Relaxed point defects in PbBiVO5 (C2/m)

Each is one defect in a periodic cell, named by the atoms that it adds and removes. Nearby atoms may have rearranged, and its site needn't be the most stable one. Unless it was free, the lattice is the bulk crystal's, which may come from another functional.

Pb in place of one O atom (Bi10O49Pb11V10, charge -1, atomic moments summing to 0.7 μB), loosely relaxed in r2SCAN:
80
Lattice="-6.6575 8.3426 0.0374 3.9767 8.3426 6.5578 9.3384 2.7809 -6.6326" pbc="T T T"
O 6.952 6.966 -5.327
Bi 2.147 8.389 -4.894
O 4.603 8.317 -4.605
Bi 8.773 5.794 -4.537
O 6.904 4.302 -4.363
V 6.299 8.203 -4.296
V 6.181 2.782 -4.166
O 2.866 5.482 -4.057
O 2.757 10.669 -3.874
O 6.643 7.948 -2.641
V 9.632 8.111 -2.469
O -0.386 10.692 -2.473
O 6.698 13.625 -2.546
V 3.195 5.643 -2.377
V 3.142 11 -2.249
O 4.879 11.038 -2.105
O 4.867 5.753 -2.045
O 11.292 8.281 -2.015
O 8.971 9.58 -1.876
O -1.856 8.27 -1.807
Bi 7.192 5.564 -1.715
O 2.468 7.015 -1.665
Bi 7.086 11.268 -1.748
O 2.484 12.467 -1.667
Bi 0.431 8.456 -1.648
O 2.63 4.266 -1.482
O 9.352 12.57 -1.464
O 9.049 6.899 -1.334
O 2.48 9.769 -1.236
Pb 10.992 10.658 -0.968
Pb -1.697 5.521 -0.861
Pb 4.895 8.262 -0.864
Pb 4.889 14.02 -0.851
Pb -1.864 11.141 -0.61
O 0.105 4.266 -0.268
Pb -0.164 1.313 -0.177
O 6.591 9.868 -0.079
O 6.687 12.526 -0.068
O 6.651 6.895 -0.022
O 0.001 7.108 0.039
O -0.041 12.58 0.045
O 6.671 15.41 -0.046
O 6.628 18.008 0.031
O -0.044 9.724 0.065
Pb 8.401 8.348 0.621
Pb 1.759 5.579 0.671
Pb 8.452 13.953 0.666
Pb 1.77 11.178 0.853
Pb -4.556 8.058 1.152
O 4.265 7.095 1.321
O 4.118 15.413 1.289
O 4.282 12.66 1.363
O -2.605 9.726 1.465
O 4.245 18.223 1.463
Bi 6.226 11.237 1.63
Bi -0.436 8.421 1.722
O -2.498 12.51 1.733
Bi -0.485 13.982 1.702
O -2.443 6.94 1.777
O 8.545 11.254 1.788
O 1.848 13.825 1.828
O 1.844 8.442 1.86
O 4.263 9.807 1.991
V 3.529 14.017 2.128
V 3.512 8.308 2.311
O 0.14 5.361 2.417
O -4.824 11.163 2.433
V -3.126 11.086 2.451
O 0.088 10.938 2.579
O 0.316 16.139 2.597
O 3.852 14.155 3.798
O 3.612 7.842 3.951
V 0.488 11.197 4.234
V 0.488 16.676 4.215
O 6.624 9.944 4.255
O 2.171 11.475 4.349
Bi 4.674 11.528 4.47
O -0.248 12.599 4.923
Bi -2.18 14.083 4.939
O -0.411 15.627 5.302

Pb in place of one Bi atom (Bi9O50Pb11V10, charge +1), loosely relaxed in r2SCAN:
80
Lattice="-6.6575 8.3426 0.0374 3.9767 8.3426 6.5578 9.3384 2.7809 -6.6326" pbc="T T T"
O 6.898 6.952 -5.152
O 6.907 4.167 -5.07
Bi 8.844 5.572 -4.976
Bi 2.183 8.3 -4.924
O 4.536 8.352 -4.725
V 6.22 2.775 -4.302
V 6.208 8.316 -4.334
O 2.891 5.67 -4.029
O 2.9 11.139 -4.036
O 6.456 8.198 -2.641
O -0.176 11.106 -2.573
O 6.491 14.044 -2.641
V 9.792 8.317 -2.374
V 3.119 5.584 -2.329
V 3.107 11.128 -2.329
O 11.465 8.295 -2
O 4.786 5.541 -1.923
O -1.865 8.334 -1.868
O 4.76 11.145 -1.873
Pb 7.208 11.118 -1.761
Bi 7.134 5.582 -1.741
Bi 0.495 8.346 -1.68
O 2.417 1.37 -1.571
O 2.415 4.17 -1.627
O 9.077 6.95 -1.601
O 2.428 9.726 -1.573
O 9.151 9.725 -1.581
O 2.407 12.513 -1.565
O 9.186 12.494 -1.592
O 2.428 6.95 -1.525
Pb -1.79 5.558 -0.765
Pb 4.869 8.379 -0.778
Pb -1.807 11.137 -0.753
Pb 11.506 11.091 -0.795
Pb 4.877 13.856 -0.806
O -0.018 1.454 -0.015
O 0.018 4.094 -0.024
O 6.663 6.888 -0.046
O -0.002 7.03 0.002
O 0.005 9.676 -0.007
O 6.656 9.773 -0.003
O 6.68 12.467 -0.011
O -0.01 12.598 -0.013
O 6.662 15.348 -0.048
O 6.636 17.989 -0.044
Pb 1.797 5.582 0.732
Pb 8.453 8.355 0.694
Pb 1.793 11.158 0.729
Pb 8.459 13.892 0.684
Pb -4.868 8.312 0.76
O 4.24 6.974 1.521
O -2.446 12.534 1.49
O 4.243 12.515 1.517
O 4.209 15.296 1.48
O 4.229 18.077 1.513
O -2.438 6.956 1.594
O -2.445 9.756 1.56
O 4.211 9.751 1.556
Bi 6.169 11.129 1.619
Bi -0.508 8.363 1.676
Bi -0.498 13.923 1.664
O 1.853 8.318 1.908
O 8.522 11.112 1.875
O -4.807 11.154 1.941
O 1.859 13.862 1.887
V 3.524 8.345 2.294
V -3.126 11.167 2.301
V 3.535 13.905 2.265
O 6.874 8.256 2.549
O 0.169 5.568 2.569
O 0.173 11.097 2.565
O 3.759 8.339 3.997
O 3.799 13.929 3.957
V 0.463 11.134 4.254
V 0.444 16.657 4.286
O 2.136 11.216 4.613
Bi 4.483 11.115 4.849
Bi -2.191 13.867 4.903
O -0.266 12.492 5.037
O -0.252 15.284 5.074

Pb in place of one Bi atom (Bi9O50Pb11V10, charge -1), loosely relaxed in r2SCAN:
80
Lattice="-6.6575 8.3426 0.0374 3.9767 8.3426 6.5578 9.3384 2.7809 -6.6326" pbc="T T T"
O 6.899 6.964 -5.212
O 6.907 4.153 -5.076
Bi 8.843 5.575 -4.979
Bi 2.176 8.269 -4.923
O 4.547 8.376 -4.689
V 6.234 8.316 -4.356
V 6.23 2.761 -4.304
O 2.831 5.694 -3.99
O 2.8 11.134 -4.006
O 6.503 8.168 -2.668
O 6.557 14.004 -2.652
O -0.16 11.083 -2.578
V 3.099 5.592 -2.301
V 9.808 8.284 -2.34
V 3.052 11.125 -2.305
O 11.505 8.195 -2.083
O 4.781 5.529 -1.96
O 4.719 11.131 -1.951
O -1.86 8.33 -1.929
Pb 7.216 11.126 -1.832
Bi 7.145 5.605 -1.73
Bi 0.494 8.353 -1.665
O 2.424 4.174 -1.579
O 2.444 1.383 -1.529
O 9.08 6.931 -1.541
O 2.432 6.952 -1.468
O 2.395 9.729 -1.512
O 9.256 9.668 -1.489
O 2.384 12.516 -1.527
O 9.294 12.568 -1.494
Pb -1.772 5.543 -0.812
Pb 4.882 8.422 -0.812
Pb 11.506 11.094 -0.804
Pb -1.811 11.16 -0.772
Pb 4.898 13.833 -0.844
O 6.673 15.34 -0.053
O -0.003 1.477 -0.005
O 0.038 4.104 -0.015
O 6.64 6.892 -0.044
O -0.016 7.045 0.013
O -0.023 9.673 0
O 6.64 9.776 -0.006
O 6.656 12.459 -0.003
O -0.016 12.615 -0.006
O 6.637 17.959 -0.03
Pb 8.437 8.375 0.71
Pb 8.447 13.847 0.7
Pb 1.771 5.618 0.797
Pb -4.889 8.295 0.834
Pb 1.765 11.161 0.762
O 4.218 15.275 1.418
O 4.223 6.962 1.49
O 4.18 9.732 1.494
O -2.456 9.759 1.523
O -2.455 12.524 1.475
O 4.2 12.506 1.493
O 4.219 18.061 1.508
O -2.431 6.959 1.572
Bi 6.161 11.119 1.605
Bi -0.535 8.373 1.69
Bi -0.517 13.94 1.663
O 1.845 8.284 1.931
O 8.52 11.108 1.903
O 1.847 13.892 1.937
O -4.811 11.137 2.016
V 3.541 13.911 2.244
V 3.53 8.338 2.276
V -3.114 11.156 2.303
O 0.115 5.566 2.61
O 6.792 8.25 2.588
O 0.14 11.071 2.6
O 3.858 13.96 3.928
O 3.802 8.351 3.967
V 0.491 11.171 4.281
V 0.428 16.662 4.31
O 2.185 11.329 4.542
Bi 4.517 11.12 4.87
Bi -2.168 13.87 4.918
O -0.238 12.529 5.067
O -0.244 15.3 5.134
